Relaxed structures from a DFT study of an O vacancy in amorphous In-Zn oxide (In:Zn = 2:1)

They can include metastable forms and reference structures, such as a clean host or a free molecule. Learned potentials proposed many of the starting structures, and made any amorphous part.

A periodic cell (In48O95Zn24, charge +2), relaxed in HSE06:
167
Lattice="13.0111 0 0 0 13.0111 0 0 0 13.0111" pbc="T T T"
O 4.796 6.269 0.045
O 8.162 6.464 0.198
O 5.52 8.957 0.215
In 12.057 7.976 0.346
Zn 1.599 6.161 0.351
Zn 11.413 12.871 0.399
O 7.882 2.727 0.465
O 4.231 3.578 0.488
In 11.941 3.992 0.584
O 10.996 1.786 0.834
In 2.159 3.034 0.828
O 2.228 7.975 0.824
In 1.979 12.843 0.776
O 12.699 6.026 0.938
O 6.71 11.293 1.108
Zn 6.008 2.971 1.195
O 3.005 11.087 1.227
In 6.387 7.172 1.265
Zn 4.899 10.47 1.294
O 10.658 11.281 1.26
Zn 6.634 0.173 1.433
O 9.963 4.479 1.384
O 0.198 9.476 1.523
O 0.052 12.805 1.516
In 9.275 9.554 1.591
O 6.376 4.929 1.837
O 2.232 4.995 1.815
O 10.66 8.021 1.801
In 9.282 2.437 2.009
In 9.413 6.389 1.99
O 2.449 1.417 2.087
O 0.198 3.274 2.118
In 4.254 5.279 2.087
O 8.294 0.609 2.549
O 7.973 7.862 2.535
Zn 1.506 8.352 2.594
In 12.424 1.434 2.683
O 5.86 1.576 2.699
O 4.832 7.208 2.706
In 12.373 11.003 2.704
Zn 9.579 12.251 2.674
Zn 0.441 5.219 2.778
O 4.986 10.408 3.231
Zn 2.964 11.201 3.27
In 3.95 1.835 3.43
O 8.935 10.541 3.362
O 11.25 12.57 3.593
O 10.674 2.251 3.671
O 8.222 3.376 3.71
Zn 6.62 4.56 3.699
O 0.737 6.955 3.734
In 6.961 10.582 3.72
O 4.594 3.944 3.85
O 2.513 9.345 3.898
O 1.034 11.695 3.912
O 9.938 6.14 4.008
In 4.541 8.595 4.233
O 12.087 9.346 4.253
O 3.666 12.879 4.265
In 7.34 1.472 4.359
O 12.27 4.752 4.401
In 11.716 7.187 4.54
In 10.212 4.095 4.563
Zn 8.206 7.457 4.586
O 12.984 1.416 4.743
O 2.562 2.33 4.949
O 6.819 8.836 4.932
O 6.735 12.233 5.04
O 7.05 5.846 5.124
In 10.886 0.707 5.219
In 0.687 3.388 5.188
In 1.724 0.357 5.287
In 1.038 10.15 5.32
In 1.845 6.771 5.533
Zn 10.679 9.828 5.529
O 3.912 7.207 5.649
O 8.869 0.998 5.785
In 4.644 11.966 5.847
O 6.304 2.537 5.883
In 3.927 3.77 5.908
O 9.808 8.054 5.889
O 2.051 4.805 5.985
O 4.662 9.949 6.075
O 2.412 11.613 6.297
Zn 5.656 6.582 6.383
O 12.701 6.869 6.416
O 9.991 11.377 6.357
O 9.47 3.73 6.458
In 7.441 4.308 6.534
O 1.699 8.601 6.536
Zn 6.473 9.444 6.736
In 8.132 12.202 6.672
O 12.448 10.21 6.812
O 12.659 3.388 6.974
O 5.202 4.872 7.178
O 11.234 0.652 7.256
O 1.386 0.857 7.368
In 3.588 8.664 7.446
Zn 0.014 8.509 7.537
O 5.52 12.816 7.534
O 3.964 2.52 7.597
In 12.507 5.254 7.666
In 9.436 7.178 7.721
In 9.406 2.045 7.801
O 5.609 8.036 7.759
In 5.849 1.862 7.918
O 7.723 6.053 7.896
O 7.382 10.618 7.947
In 11.428 11.641 7.903
In 12.69 1.776 8.251
In 2.016 11.958 8.3
O 7.526 3.108 8.401
O 10.693 5.772 8.432
O 8.36 0.275 8.482
O 2.991 6.929 8.6
Zn 2.645 1.838 8.684
Zn 4.07 5.286 8.762
O 3.018 10.19 8.775
O 0.13 12.078 9.136
O 10.895 2.413 9.278
In 6.342 12.076 9.303
O 0.062 8.202 9.366
O 9.704 8.413 9.429
Zn 6.073 7.592 9.505
Zn 8.435 9.86 9.466
In 7.309 4.837 9.571
O 0.003 5.205 9.687
O 2.924 0.164 9.796
O 1.015 2.248 9.788
O 10.631 11.206 9.799
O 5.896 1.08 10.009
O 5.542 5.858 10.05
Zn 9.26 12.546 10.137
O 3.495 3.959 10.177
In 1.793 7.486 10.151
Zn 11.48 8.542 10.318
In 11.025 5.408 10.425
Zn 3.638 10.386 10.518
O 7.149 8.641 10.604
O 7.788 11.353 10.62
In 1.473 4.138 10.674
O 8.861 5.587 10.738
Zn 1.251 0.686 10.99
In 12.463 11.341 10.952
O 5.101 11.438 11.033
In 10.895 1.937 11.299
In 4.331 0.465 11.374
O 9.083 0.994 11.352
O 6.76 3.811 11.372
O 2.819 8.916 11.404
O 2.096 6.011 11.54
In 8.801 7.624 11.501
O 12.162 0.329 11.626
In 7.212 1.755 11.574
In 4.734 4.699 11.71
O 10.941 7.155 11.68
O 12.552 9.432 11.84
O 10.701 3.92 11.855
O 1.345 11.665 11.979
In 6.861 10.275 12.175
O 2.608 1.207 12.352
O 0.674 3.486 12.46
In 8.543 4.504 12.602
Zn 3.893 7.91 12.742
O 8.697 9.352 12.685
O 5.776 0.959 12.835
In 1.575 9.821 12.943

A periodic cell (In48O95Zn24, charge +2), relaxed in r2SCAN:
167
Lattice="13.0111 0 0 0 13.0111 0 0 0 13.0111" pbc="T T T"
O 4.977 6.263 0.142
In 1.759 9.688 0.056
In 12.074 8.139 0.179
O 8.15 6.69 0.3
O 5.61 9.011 0.289
O 7.872 2.671 0.404
Zn 1.627 6.427 0.38
O 4.151 3.578 0.541
In 11.923 4.072 0.592
O 11.029 1.987 0.78
In 2.079 12.837 0.927
In 2.09 3.174 1.033
O 12.706 6.025 1.003
Zn 5.923 2.833 1.085
O 2.696 8.062 1.08
O 3.118 11.094 1.236
O 9.85 4.56 1.268
Zn 4.999 10.502 1.335
O 6.849 11.278 1.263
O 0.064 12.676 1.332
Zn 6.738 0.171 1.434
In 6.441 7.339 1.39
O 10.637 11.2 1.366
O 0.322 9.448 1.565
In 9.265 9.571 1.607
O 6.524 4.791 1.714
O 10.75 8.111 1.739
O 2.228 5.148 1.891
In 9.274 2.534 1.966
In 4.31 5.31 2.046
In 9.547 6.474 1.991
O 2.391 1.443 2.211
O 0.186 3.317 2.173
O 8.367 0.656 2.547
In 12.334 1.39 2.487
Zn 9.628 12.293 2.64
O 5.919 1.567 2.669
O 8.064 7.97 2.655
Zn 1.564 8.304 2.684
In 12.381 10.942 2.703
Zn 0.399 5.319 2.836
O 5.059 7.068 2.928
O 5.037 10.288 3.255
Zn 3.107 11.056 3.27
In 4.045 1.907 3.412
O 9.062 10.55 3.514
O 11.338 12.641 3.517
O 10.687 2.3 3.616
Zn 6.658 4.633 3.648
O 8.247 3.431 3.74
In 7.021 10.564 3.739
O 4.649 3.983 3.812
O 1.136 11.639 3.779
O 0.715 7.013 3.878
O 9.978 6.171 4.024
O 2.554 9.311 4.014
O 3.773 12.849 4.094
In 7.351 1.512 4.347
O 12.026 9.445 4.299
In 4.598 8.53 4.365
In 10.232 4.124 4.58
O 12.283 4.793 4.552
Zn 8.181 7.437 4.645
O 12.995 1.447 4.686
In 11.704 7.284 4.71
In 1.773 0.389 4.793
O 2.592 2.349 4.91
O 6.742 12.287 4.949
O 6.818 8.853 5.044
Zn 10.298 9.956 5.132
In 10.844 0.761 5.154
In 0.688 3.391 5.245
O 7.019 5.853 5.162
In 1.044 10.224 5.348
In 1.854 6.82 5.699
O 8.839 1.084 5.807
O 3.959 7.208 5.842
In 4.676 12.066 5.821
O 6.262 2.609 5.861
In 3.963 3.791 5.906
O 9.807 8.101 5.861
O 2.08 4.818 5.974
O 4.58 10.036 6.13
O 9.975 11.514 6.174
O 2.386 12.072 6.301
O 9.549 3.748 6.513
In 7.504 4.297 6.526
O 12.697 6.986 6.626
O 1.688 8.705 6.61
Zn 5.739 6.589 6.673
In 8.072 12.269 6.663
Zn 6.344 9.421 6.836
O 12.633 10.379 6.856
O 11.277 0.791 7.173
O 12.92 3.344 7.218
O 5.14 4.835 7.314
O 3.83 2.303 7.43
O 5.728 12.882 7.447
In 3.54 8.706 7.573
In 9.447 7.182 7.713
Zn 0.046 8.682 7.717
In 11.421 11.745 7.705
In 12.57 5.266 7.774
O 7.694 6.063 7.849
In 5.793 1.94 7.92
In 9.39 2.055 7.872
O 7.326 10.654 7.891
O 5.519 8.086 8.02
In 2.283 12.152 8.339
O 7.493 3.166 8.439
O 8.46 0.23 8.517
In 12.579 1.726 8.518
O 10.69 5.741 8.485
O 2.658 6.903 8.56
Zn 3.912 5.413 8.751
O 3.099 10.35 8.793
O 0.282 12.585 8.806
Zn 2.931 2.231 9.088
In 6.393 12.133 9.312
O 10.796 2.246 9.45
O 9.563 8.455 9.386
Zn 8.127 9.713 9.376
O 3.236 0.39 9.63
In 7.162 4.968 9.608
O 0.071 9.001 9.589
O 10.885 11.22 9.631
O 1.053 2.343 9.804
O 0.123 5.647 9.813
O 5.935 1.116 10.008
O 3.383 3.896 10.027
Zn 5.363 7.86 9.989
O 5.347 5.919 10.089
Zn 9.416 12.429 10.13
In 1.63 7.463 10.293
Zn 11.215 9.095 10.355
In 10.93 5.582 10.524
In 12.985 11.243 10.488
O 7.862 11.31 10.556
O 6.981 8.653 10.666
Zn 3.525 10.391 10.653
In 1.369 4.247 10.751
O 8.732 5.583 10.893
O 3.618 8.453 10.911
O 5.149 11.421 11.06
In 4.355 0.392 11.404
O 9.077 0.822 11.423
O 6.556 3.839 11.401
Zn 0.923 1.32 11.496
In 7.259 1.783 11.525
In 8.703 7.692 11.492
O 12.301 0.227 11.555
In 10.84 1.862 11.571
O 10.863 7.424 11.568
O 1.853 11.118 11.564
O 11.148 3.938 11.69
In 4.487 4.778 11.716
O 2.451 5.77 11.723
O 11.98 10.171 12.02
O 0.859 7.967 12.152
In 6.878 10.339 12.16
O 2.618 1.034 12.384
O 0.742 3.179 12.455
Zn 4.081 7.88 12.688
O 8.703 9.441 12.676
O 5.805 0.96 12.862
In 7.97 4.687 12.867
Zn 11.706 11.932 12.958

A periodic cell (In48O95Zn24, charge +2), relaxed in HSE06:
167
Lattice="13.0111 0 0 0 13.0111 0 0 0 13.0111" pbc="T T T"
O 4.974 6.268 0.149
In 1.736 9.699 0.061
In 12.066 8.152 0.158
O 8.123 6.679 0.309
O 5.615 9.016 0.296
O 7.871 2.678 0.404
Zn 1.619 6.43 0.379
O 4.13 3.601 0.519
In 11.922 4.068 0.575
O 11.021 1.996 0.771
In 2.091 3.203 1.039
O 12.703 6.01 0.991
In 2.089 12.863 0.964
Zn 5.893 2.825 1.075
O 2.667 8.081 1.07
O 6.802 11.34 1.121
O 9.847 4.567 1.247
O 3.106 11.113 1.249
Zn 5.009 10.533 1.324
Zn 6.742 0.206 1.415
In 6.434 7.364 1.392
O 10.644 11.193 1.396
O 0.077 12.695 1.361
O 0.305 9.474 1.566
In 9.271 9.565 1.612
O 6.494 4.765 1.722
O 10.735 8.101 1.691
O 2.239 5.155 1.904
In 9.275 2.541 1.951
In 4.318 5.309 2.042
In 9.551 6.469 1.979
O 0.182 3.307 2.138
O 2.44 1.481 2.196
O 8.373 0.666 2.545
In 12.324 1.404 2.474
O 5.918 1.57 2.692
O 8.075 7.944 2.659
Zn 1.545 8.324 2.685
In 12.381 10.957 2.726
Zn 9.619 12.287 2.664
Zn 0.391 5.316 2.827
O 5.051 7.075 2.915
O 5.083 10.273 3.241
Zn 3.126 11.065 3.275
In 4.053 1.902 3.439
O 9.023 10.538 3.501
O 11.329 12.649 3.535
O 10.697 2.314 3.601
O 8.27 3.428 3.721
Zn 6.653 4.599 3.655
O 4.638 3.972 3.829
In 7.017 10.528 3.845
O 1.126 11.642 3.814
O 0.707 7.017 3.882
O 10.026 6.16 3.996
O 2.559 9.328 4.003
O 3.771 12.842 4.116
In 7.386 1.521 4.343
In 4.582 8.532 4.349
O 12.014 9.431 4.299
O 12.302 4.759 4.541
In 10.243 4.128 4.57
Zn 8.183 7.412 4.646
O 0.003 1.457 4.67
In 11.713 7.274 4.723
In 1.775 0.385 4.818
O 2.597 2.333 4.933
O 6.745 12.264 4.996
In 10.882 0.81 5.143
O 6.805 8.815 5.082
O 7.035 5.828 5.164
Zn 10.3 9.923 5.155
In 0.695 3.385 5.267
In 1.054 10.22 5.351
In 1.847 6.806 5.686
O 8.876 1.046 5.778
O 3.94 7.22 5.817
O 6.321 2.598 5.869
In 3.955 3.8 5.912
O 9.811 8.051 5.872
In 4.667 12.072 5.851
O 2.083 4.816 5.964
O 4.568 10.042 6.113
O 9.952 11.429 6.241
O 2.397 12.103 6.33
O 9.544 3.723 6.489
In 7.51 4.3 6.545
Zn 5.721 6.591 6.637
O 12.703 6.958 6.626
O 1.687 8.688 6.585
In 8.094 12.259 6.673
Zn 6.311 9.431 6.861
O 12.66 10.387 6.854
O 11.316 0.767 7.15
O 12.919 3.35 7.228
O 5.132 4.854 7.29
O 3.871 2.342 7.444
O 5.695 12.887 7.468
In 3.526 8.699 7.561
In 9.449 7.167 7.731
Zn 0.062 8.68 7.712
In 11.436 11.735 7.698
In 12.57 5.264 7.799
In 5.817 1.935 7.913
In 9.393 2.054 7.858
O 7.715 6.045 7.864
O 7.303 10.667 7.901
O 5.492 8.075 8.011
O 7.498 3.174 8.445
In 2.283 12.149 8.362
O 8.457 0.251 8.489
In 12.58 1.721 8.516
O 10.699 5.742 8.502
O 2.656 6.919 8.576
Zn 3.922 5.421 8.753
O 3.097 10.345 8.77
O 0.291 12.577 8.824
Zn 2.946 2.243 9.09
In 6.379 12.136 9.313
O 10.795 2.206 9.429
O 9.557 8.458 9.372
Zn 8.124 9.721 9.381
O 3.242 0.4 9.621
In 7.175 4.968 9.622
O 0.065 8.983 9.583
O 10.89 11.242 9.62
O 1.052 2.346 9.79
O 0.123 5.631 9.818
O 5.948 1.116 10.004
O 3.375 3.914 10.038
Zn 5.369 7.855 9.987
O 5.362 5.91 10.091
Zn 9.4 12.449 10.113
In 1.64 7.465 10.31
Zn 11.215 9.083 10.338
In 10.922 5.583 10.537
In 12.963 11.247 10.495
O 7.854 11.322 10.547
Zn 3.514 10.379 10.636
O 6.99 8.652 10.671
In 1.371 4.246 10.75
O 8.733 5.589 10.908
O 3.624 8.448 10.918
O 5.137 11.429 11.03
In 4.361 0.39 11.391
O 9.066 0.861 11.398
O 6.561 3.851 11.407
Zn 0.936 1.32 11.486
In 7.249 1.801 11.523
In 8.692 7.689 11.511
O 1.828 11.07 11.539
O 12.295 0.236 11.572
In 10.838 1.86 11.561
O 10.847 7.422 11.562
O 11.186 3.925 11.665
In 4.478 4.8 11.716
O 2.438 5.779 11.717
O 11.963 10.176 12.016
O 0.845 7.978 12.151
In 6.881 10.35 12.155
O 2.616 0.962 12.369
O 0.776 3.179 12.447
Zn 4.08 7.895 12.708
O 8.683 9.426 12.698
O 5.784 1.013 12.845
In 7.936 4.688 12.886
Zn 11.715 11.929 12.979

A periodic cell (In48O95Zn24, charge +2), relaxed in r2SCAN:
167
Lattice="13.0111 0 0 0 13.0111 0 0 0 13.0111" pbc="T T T"
In 1.722 9.67 0.044
O 4.91 6.225 0.138
O 8.212 6.479 0.234
In 12.054 8.075 0.187
Zn 1.62 6.391 0.342
O 5.647 8.933 0.306
O 7.898 2.728 0.401
O 4.145 3.535 0.519
In 11.912 4.039 0.591
O 11.025 1.93 0.764
In 2.051 3.107 0.937
In 2.047 12.817 0.929
O 12.692 6.005 0.973
Zn 6.009 2.988 1.111
O 2.663 8.042 1.054
O 3.097 11.068 1.212
Zn 4.972 10.394 1.344
O 10.617 11.15 1.344
O 6.805 11.26 1.293
O 0.039 12.621 1.329
Zn 6.677 0.167 1.442
O 9.939 4.487 1.418
In 6.456 7.122 1.351
O 0.293 9.415 1.558
In 9.253 9.505 1.614
O 2.185 5.09 1.839
O 10.737 8.049 1.76
O 6.388 4.85 1.852
In 9.256 2.483 1.985
In 9.518 6.411 2.003
In 4.234 5.3 2.091
O 2.355 1.424 2.208
O 0.181 3.263 2.171
O 8.335 0.615 2.541
In 12.317 1.348 2.481
O 5.906 1.612 2.648
O 8.033 7.877 2.606
Zn 9.603 12.251 2.602
Zn 1.56 8.281 2.667
In 12.356 10.909 2.698
Zn 0.387 5.289 2.801
O 4.98 7.105 2.878
O 4.991 10.302 3.27
Zn 3.078 11.042 3.256
In 4.015 1.913 3.388
O 9.035 10.506 3.497
O 11.302 12.603 3.502
O 10.665 2.256 3.616
Zn 6.584 4.592 3.726
In 6.987 10.576 3.697
O 8.214 3.407 3.764
O 1.12 11.616 3.774
O 4.565 3.969 3.873
O 0.709 6.984 3.853
O 2.532 9.287 4.01
O 9.941 6.155 4.053
O 3.76 12.852 4.082
In 7.321 1.483 4.343
O 12.009 9.424 4.308
In 4.592 8.513 4.357
O 12.266 4.778 4.508
In 10.222 4.097 4.553
Zn 8.153 7.415 4.628
O 12.962 1.398 4.686
In 11.688 7.258 4.686
In 1.758 0.369 4.783
O 2.551 2.331 4.913
O 6.723 12.277 4.948
O 6.812 8.854 5.009
In 10.808 0.719 5.148
Zn 10.257 9.926 5.12
In 0.657 3.363 5.19
O 6.982 5.84 5.18
In 1.022 10.191 5.334
In 1.851 6.807 5.673
O 8.809 1.06 5.809
O 3.95 7.185 5.842
In 4.657 12.043 5.806
O 6.245 2.596 5.854
In 3.902 3.756 5.944
O 9.78 8.094 5.859
O 2.017 4.801 6.019
O 4.577 10.013 6.128
O 9.966 11.505 6.15
O 2.391 12.065 6.298
O 9.571 3.709 6.502
In 7.537 4.257 6.489
O 12.703 6.977 6.591
O 1.688 8.69 6.609
Zn 5.715 6.538 6.686
In 8.057 12.249 6.665
Zn 6.345 9.392 6.818
O 12.652 10.379 6.874
O 11.228 0.776 7.186
O 12.873 3.309 7.153
O 3.821 2.202 7.426
O 5.091 4.789 7.352
O 5.688 12.844 7.462
In 3.537 8.694 7.566
In 12.604 5.24 7.716
In 9.428 7.16 7.705
Zn 0.038 8.653 7.701
In 11.398 11.723 7.693
O 7.673 6.035 7.799
In 5.809 1.912 7.894
In 9.4 2.038 7.891
O 7.319 10.631 7.89
O 5.511 8.063 8.017
In 2.267 12.136 8.327
O 7.501 3.134 8.403
O 10.725 5.74 8.413
O 8.442 0.216 8.525
In 12.571 1.723 8.475
O 2.636 6.886 8.562
Zn 3.883 5.399 8.781
O 3.124 10.359 8.787
O 0.268 12.574 8.804
Zn 2.944 2.213 9.075
In 6.379 12.105 9.321
O 9.554 8.437 9.376
Zn 8.126 9.701 9.383
O 10.841 2.295 9.48
In 7.115 4.949 9.541
O 0.054 8.97 9.576
O 10.853 11.196 9.612
O 1.05 2.343 9.749
O 2.957 0.374 9.827
O 0.085 5.545 9.8
O 5.876 1.093 9.998
Zn 5.351 7.849 9.991
O 3.415 3.842 10.052
O 5.329 5.904 10.097
Zn 9.401 12.408 10.139
In 1.65 7.435 10.308
In 10.963 5.539 10.45
Zn 11.2 9.011 10.362
In 12.939 11.148 10.445
O 7.844 11.294 10.579
O 8.76 5.651 10.676
O 6.97 8.641 10.661
Zn 3.499 10.39 10.662
In 1.392 4.197 10.752
O 3.611 8.454 10.917
Zn 1.159 0.923 11.124
O 5.12 11.422 11.069
O 6.688 3.824 11.337
In 4.358 0.399 11.446
O 9.102 0.834 11.401
O 12.363 0.157 11.517
In 7.263 1.761 11.513
In 8.686 7.655 11.484
O 1.805 11.111 11.55
In 10.92 1.806 11.58
O 10.859 7.354 11.56
In 4.539 4.735 11.73
O 2.45 5.762 11.674
O 10.668 3.98 11.824
O 11.943 10.106 12.004
O 0.834 7.948 12.134
In 6.861 10.299 12.18
O 2.596 1.08 12.426
O 0.593 3.279 12.432
In 8.52 4.532 12.543
Zn 4.083 7.874 12.7
O 8.68 9.376 12.688
O 5.837 0.946 12.845
Zn 11.721 11.873 12.94

A periodic cell (In48O95Zn24, charge +2), relaxed in HSE06:
167
Lattice="13.0111 0 0 0 13.0111 0 0 0 13.0111" pbc="T T T"
O 4.904 6.227 0.148
In 1.7 9.675 0.055
O 8.201 6.483 0.245
In 12.048 8.087 0.162
Zn 1.612 6.395 0.342
O 5.669 8.928 0.326
O 7.891 2.743 0.398
O 4.127 3.564 0.488
In 11.905 4.014 0.563
O 11.001 1.94 0.75
O 12.691 5.961 0.944
In 2.076 12.826 0.942
In 2.073 3.141 0.959
Zn 5.981 2.986 1.103
O 2.634 8.052 1.053
O 3.089 11.073 1.232
O 6.758 11.319 1.155
Zn 4.99 10.421 1.335
O 0.063 12.647 1.345
Zn 6.665 0.202 1.409
O 9.934 4.491 1.384
In 6.455 7.121 1.362
O 10.62 11.137 1.38
O 0.275 9.431 1.56
In 9.257 9.491 1.62
O 10.726 8.035 1.706
O 6.363 4.845 1.864
O 2.192 5.094 1.857
In 9.25 2.491 1.974
In 9.532 6.4 2
O 0.183 3.233 2.093
In 4.239 5.305 2.096
O 2.428 1.449 2.167
O 8.335 0.625 2.528
In 12.307 1.351 2.471
O 8.052 7.839 2.62
Zn 9.586 12.244 2.624
O 5.907 1.617 2.667
Zn 1.537 8.296 2.675
In 12.359 10.92 2.716
Zn 0.37 5.271 2.797
O 4.975 7.107 2.876
O 5.028 10.285 3.26
Zn 3.096 11.044 3.266
In 4.027 1.896 3.418
O 8.991 10.49 3.482
O 11.293 12.604 3.512
O 10.675 2.254 3.597
O 8.245 3.405 3.743
Zn 6.589 4.559 3.732
In 6.979 10.543 3.794
O 1.108 11.611 3.805
O 4.557 3.952 3.88
O 0.689 6.981 3.855
O 10.025 6.13 4.026
O 2.532 9.3 4.004
O 3.757 12.838 4.11
In 7.358 1.49 4.336
In 4.572 8.513 4.346
O 11.988 9.416 4.299
In 10.253 4.086 4.542
O 12.312 4.697 4.488
Zn 8.146 7.4 4.633
O 12.982 1.395 4.665
In 11.695 7.275 4.7
In 1.759 0.351 4.814
O 2.558 2.3 4.931
O 6.788 8.823 5.046
O 6.728 12.262 4.974
In 10.845 0.742 5.143
Zn 10.255 9.909 5.141
In 0.681 3.334 5.241
O 7.008 5.816 5.181
In 1.032 10.19 5.346
In 1.834 6.782 5.657
O 8.847 1.03 5.778
O 3.928 7.195 5.822
In 4.657 12.054 5.837
O 6.313 2.595 5.853
In 3.91 3.771 5.941
O 9.77 8.058 5.856
O 2.037 4.792 5.995
O 4.557 10.026 6.123
O 9.948 11.453 6.198
O 2.389 12.069 6.325
O 9.587 3.687 6.479
In 7.562 4.263 6.504
O 12.695 6.936 6.59
O 1.675 8.658 6.58
Zn 5.712 6.545 6.66
In 8.068 12.25 6.673
Zn 6.307 9.406 6.845
O 12.648 10.363 6.859
O 11.279 0.755 7.167
O 12.899 3.298 7.196
O 5.093 4.818 7.325
O 3.867 2.274 7.43
In 3.516 8.672 7.549
O 5.719 12.861 7.451
In 12.558 5.219 7.73
In 9.425 7.166 7.716
Zn 0.052 8.646 7.705
In 11.412 11.71 7.691
O 7.692 6.031 7.809
In 5.83 1.917 7.887
In 9.416 2.031 7.869
O 7.297 10.645 7.895
O 5.482 8.056 8.013
O 7.516 3.148 8.399
O 10.702 5.743 8.428
In 2.265 12.107 8.354
O 8.475 0.229 8.494
In 12.586 1.692 8.506
O 2.634 6.892 8.591
Zn 3.898 5.402 8.772
O 3.058 10.298 8.782
O 0.277 12.555 8.815
Zn 2.973 2.186 9.088
In 6.357 12.113 9.32
O 9.556 8.457 9.355
Zn 8.109 9.701 9.382
O 10.835 2.244 9.466
In 7.133 4.955 9.547
O 3.223 0.34 9.637
O 0.062 8.949 9.577
O 10.876 11.222 9.613
O 1.075 2.31 9.766
O 0.045 5.497 9.796
O 5.925 1.099 9.983
O 3.413 3.855 10.049
Zn 5.355 7.844 9.993
O 5.345 5.896 10.095
Zn 9.378 12.409 10.118
In 1.675 7.484 10.324
Zn 11.213 9.044 10.337
In 10.953 5.566 10.46
In 12.944 11.219 10.483
Zn 3.499 10.38 10.643
O 7.828 11.293 10.559
In 1.407 4.216 10.704
O 8.761 5.665 10.7
O 6.979 8.634 10.671
O 3.623 8.449 10.944
O 5.12 11.417 11.045
O 6.701 3.845 11.337
In 4.346 0.387 11.402
O 9.034 0.832 11.392
Zn 0.904 1.279 11.447
In 7.223 1.787 11.514
O 10.848 7.38 11.546
In 8.683 7.667 11.504
O 1.803 11.066 11.545
O 12.27 0.204 11.561
In 10.805 1.817 11.572
In 4.524 4.764 11.723
O 2.423 5.762 11.669
O 10.682 3.981 11.803
O 11.954 10.141 12.003
O 0.823 7.954 12.139
In 6.865 10.312 12.177
O 2.576 0.994 12.37
O 0.654 3.19 12.384
In 8.496 4.547 12.552
Zn 4.092 7.895 12.74
O 8.671 9.378 12.706
O 5.779 1.006 12.825
Zn 11.7 11.88 12.973

A periodic cell (In48O95Zn24, charge +2), relaxed in r2SCAN:
167
Lattice="13.0111 0 0 0 13.0111 0 0 0 13.0111" pbc="T T T"
In 1.756 9.678 0.048
O 4.944 6.231 0.117
In 12.077 8.121 0.131
O 8.248 6.513 0.221
Zn 1.658 6.431 0.266
O 5.668 8.944 0.308
O 7.944 2.726 0.401
O 4.21 3.531 0.49
In 11.933 4.068 0.582
O 11.082 1.983 0.791
In 2.133 3.134 0.921
O 12.741 6.021 0.902
In 2.088 12.813 0.938
Zn 6.058 2.995 1.112
O 2.676 8.043 1.061
O 3.123 11.066 1.222
In 6.501 7.141 1.331
Zn 4.998 10.406 1.345
O 6.838 11.258 1.341
O 0.069 12.675 1.334
Zn 6.713 0.173 1.437
O 9.95 4.508 1.377
O 10.638 11.171 1.359
O 0.314 9.428 1.553
In 9.275 9.524 1.609
O 2.277 5.114 1.735
O 10.762 8.072 1.698
O 6.46 4.865 1.832
In 9.294 2.517 2.009
In 9.568 6.43 1.99
In 4.309 5.308 2.071
O 2.351 1.46 2.19
O 0.189 3.408 2.249
O 8.372 0.642 2.541
In 12.367 1.404 2.511
O 5.933 1.613 2.638
O 8.078 7.877 2.609
Zn 9.624 12.267 2.625
Zn 0.552 5.345 2.684
Zn 1.526 8.26 2.669
In 12.379 10.928 2.695
O 5.035 7.111 2.866
O 4.987 10.294 3.268
Zn 3.083 11.011 3.262
In 4.04 1.901 3.37
O 9.055 10.514 3.497
O 11.332 12.633 3.505
O 10.713 2.307 3.645
Zn 6.635 4.614 3.713
In 6.996 10.596 3.67
O 8.24 3.41 3.775
O 4.615 3.963 3.823
O 0.673 6.888 3.844
O 1.143 11.614 3.771
O 10.064 6.109 3.998
O 2.513 9.246 4.003
O 3.774 12.84 4.058
In 7.333 1.489 4.346
In 4.6 8.509 4.345
O 12.032 9.422 4.295
Zn 8.149 7.441 4.612
O 13.003 1.411 4.675
In 10.197 4.092 4.653
In 11.695 7.263 4.744
In 1.788 0.358 4.794
O 2.606 2.301 4.906
O 6.738 12.289 4.925
O 6.816 8.877 4.989
Zn 10.279 9.939 5.11
In 10.829 0.727 5.16
O 12.141 4.733 5.225
O 7.03 5.851 5.174
In 0.716 3.33 5.273
In 1.027 10.196 5.338
In 1.855 6.817 5.723
O 8.827 1.061 5.8
O 2.115 4.814 5.832
O 3.974 7.205 5.844
O 9.77 8.084 5.82
In 4.681 12.059 5.795
O 6.236 2.591 5.852
In 3.966 3.753 5.902
O 4.586 10.033 6.118
O 9.978 11.508 6.154
O 2.41 12.054 6.299
In 7.48 4.262 6.532
O 9.511 3.695 6.576
O 12.724 7.039 6.628
O 1.712 8.714 6.613
Zn 5.742 6.576 6.689
In 8.065 12.259 6.66
Zn 6.356 9.415 6.795
O 12.637 10.379 6.856
O 11.264 0.795 7.191
O 0.207 3.237 7.336
O 5.14 4.809 7.31
O 3.825 2.262 7.426
O 5.751 12.858 7.434
In 12.415 5.13 7.476
In 3.566 8.708 7.559
In 9.405 7.182 7.688
Zn 0.054 8.673 7.717
In 11.41 11.733 7.7
O 7.656 6.061 7.811
In 5.785 1.914 7.924
In 9.399 2.029 7.918
O 7.326 10.641 7.879
O 5.543 8.095 8.017
In 2.296 12.126 8.335
O 7.479 3.131 8.436
O 10.668 5.724 8.369
O 8.489 0.2 8.527
In 12.618 1.675 8.547
O 2.684 6.889 8.534
Zn 3.913 5.381 8.75
O 3.101 10.327 8.805
O 0.292 12.556 8.804
Zn 2.937 2.18 9.086
O 9.571 8.465 9.342
In 6.385 12.11 9.318
Zn 8.112 9.693 9.363
O 10.857 2.292 9.486
O 3.26 0.341 9.645
In 7.149 4.958 9.561
O 0.09 9.015 9.582
O 10.893 11.203 9.629
O 0.063 5.532 9.701
O 1.093 2.264 9.864
O 5.938 1.092 10.006
O 3.427 3.844 10.018
Zn 5.366 7.845 9.985
O 5.347 5.901 10.077
Zn 9.417 12.391 10.148
In 1.658 7.452 10.254
Zn 11.219 9.08 10.317
In 11.012 5.564 10.401
In 12.999 11.204 10.476
O 7.857 11.283 10.563
In 1.38 4.222 10.655
O 8.802 5.658 10.678
O 6.992 8.626 10.659
Zn 3.528 10.382 10.663
O 3.635 8.444 10.918
O 5.154 11.399 11.081
In 4.364 0.384 11.422
O 9.085 0.809 11.419
O 6.712 3.842 11.361
Zn 0.91 1.27 11.525
In 7.262 1.771 11.528
O 10.896 7.396 11.503
In 8.731 7.674 11.469
O 12.286 0.206 11.559
In 10.842 1.846 11.591
O 2.446 5.75 11.619
O 1.855 11.131 11.574
In 4.546 4.741 11.702
O 10.719 4.008 11.806
O 11.98 10.153 12.012
O 0.872 7.977 12.099
In 6.873 10.293 12.162
O 2.614 1.07 12.416
O 0.65 3.216 12.425
In 8.536 4.555 12.55
Zn 4.106 7.881 12.704
O 8.697 9.396 12.683
O 5.841 0.923 12.845
Zn 11.711 11.907 12.957
